Relaxed surfaces of Co4GeGa3 (Im-3m)

Miller indices refer to the conventional cell with roughly a = 5.7 Å. A slab's termination, or an adsorbate's site, needn't be the most stable one. Unless it was free, the lattice is the bulk crystal's, which may come from another functional.

A (110) slab (24 Co, 18 Ga and 6 Ge atoms), relaxed in r2SCAN with the first 16 atoms held:
48
Lattice="5.786 0 0 0 8.0476 0 0 0 24.0738" pbc="T T F"
Ga 0 1.808 11.032
Ga 2.893 1.808 11.032
Co 1.446 3.82 11.032
Co 4.339 3.82 11.032
Ga 0 5.832 11.032
Ga 2.893 5.832 11.032
Co 1.446 7.843 11.032
Co 4.339 7.843 11.032
Co 1.446 1.74 13.042
Co 4.339 1.74 13.042
Ga 0 3.752 13.042
Ge 2.893 3.752 13.042
Co 1.446 5.763 13.042
Co 4.339 5.763 13.042
Ge 0 7.775 13.042
Ga 2.893 7.775 13.042
Ga 0 1.844 6.851
Ga 2.893 1.912 6.852
Ga 0 5.936 6.852
Ga 2.893 5.868 6.851
Co 1.411 3.89 7.087
Co 4.375 3.89 7.087
Co 1.482 7.913 7.087
Co 4.304 7.913 7.087
Ge 0 3.868 9.008
Ga 2.893 3.873 9
Ga 0 7.897 9
Ge 2.893 7.892 9.008
Co 1.448 1.865 9.06
Co 4.338 1.865 9.06
Co 1.445 5.889 9.06
Co 4.341 5.889 9.06
Co 1.46 3.697 15.01
Co 4.326 3.697 15.01
Co 1.433 7.721 15.01
Co 4.353 7.721 15.01
Ga 0 1.704 15.075
Ga 2.893 1.673 15.074
Ga 0 5.697 15.074
Ga 2.893 5.728 15.075
Co 1.447 1.668 17.04
Co 4.339 1.668 17.04
Co 1.446 5.692 17.04
Co 4.34 5.692 17.04
Ge 0 3.685 17.165
Ga 2.893 3.685 17.167
Ga 0 7.709 17.167
Ge 2.893 7.709 17.165

A (211) slab (40 Co, 30 Ga and 10 Ge atoms), relaxed in r2SCAN:
80
Lattice="8.1826 0 0 0 9.9117 0 0 0 25.5642" pbc="T T F"
Ga 6.191 3.249 7.023
Ga 6.191 8.205 7.023
Co 6.094 0.787 7.2
Co 6.094 5.743 7.2
Ga 0.067 1.508 7.982
Ga 0.067 6.463 7.982
Ge 4.031 1.53 8.056
Ge 4.031 6.486 8.056
Co 4.144 3.983 8.198
Co 4.144 8.939 8.198
Co 8.139 3.983 8.273
Co 8.139 8.939 8.273
Ga 2.055 4.805 9.163
Ga 2.055 9.761 9.163
Co 2.042 2.334 9.255
Co 2.042 7.29 9.255
Co 6.145 2.354 9.43
Ga 6.129 4.836 9.384
Co 6.145 7.31 9.43
Ga 6.129 9.792 9.384
Co 0.025 0.661 10.486
Co 4.063 0.651 10.498
Ge 0.023 3.113 10.462
Ga 4.066 3.118 10.453
Co 0.025 5.617 10.486
Co 4.063 5.607 10.498
Ge 0.023 8.069 10.462
Ga 4.066 8.074 10.453
Ga 2.044 1.468 11.586
Ga 6.135 1.459 11.641
Co 2.043 3.951 11.635
Ga 2.044 6.424 11.586
Ga 6.135 6.415 11.641
Co 2.043 8.906 11.635
Co 6.125 3.944 11.659
Co 6.125 8.9 11.659
Co 0.015 2.257 12.782
Co 4.071 2.257 12.782
Ga 0.004 4.735 12.782
Ge 4.072 4.735 12.782
Co 0.015 7.213 12.782
Co 4.071 7.213 12.782
Ga 0.004 9.691 12.782
Ge 4.072 9.691 12.782
Co 2.043 0.563 13.929
Co 6.125 0.57 13.905
Ga 6.135 3.055 13.923
Co 2.043 5.519 13.929
Co 6.125 5.525 13.905
Ga 6.135 8.011 13.923
Ga 2.044 3.046 13.978
Ga 2.044 8.002 13.978
Ge 0.023 1.401 15.102
Ga 4.066 1.396 15.111
Co 0.025 3.853 15.078
Co 4.063 3.862 15.066
Ge 0.023 6.357 15.102
Ga 4.066 6.352 15.111
Co 0.025 8.809 15.078
Co 4.063 8.818 15.066
Co 6.145 2.16 16.134
Co 6.145 7.115 16.134
Ga 6.129 4.634 16.18
Ga 6.129 9.59 16.18
Co 2.042 2.18 16.309
Co 2.042 7.136 16.309
Ga 2.055 4.664 16.401
Ga 2.055 9.62 16.401
Co 8.139 0.531 17.291
Co 8.139 5.487 17.291
Co 4.144 0.53 17.366
Co 4.144 5.486 17.366
Ge 4.031 2.984 17.508
Ge 4.031 7.939 17.508
Ga 0.067 3.006 17.583
Ga 0.067 7.962 17.583
Co 6.094 3.726 18.364
Co 6.094 8.682 18.364
Ga 6.191 1.265 18.541
Ga 6.191 6.22 18.541
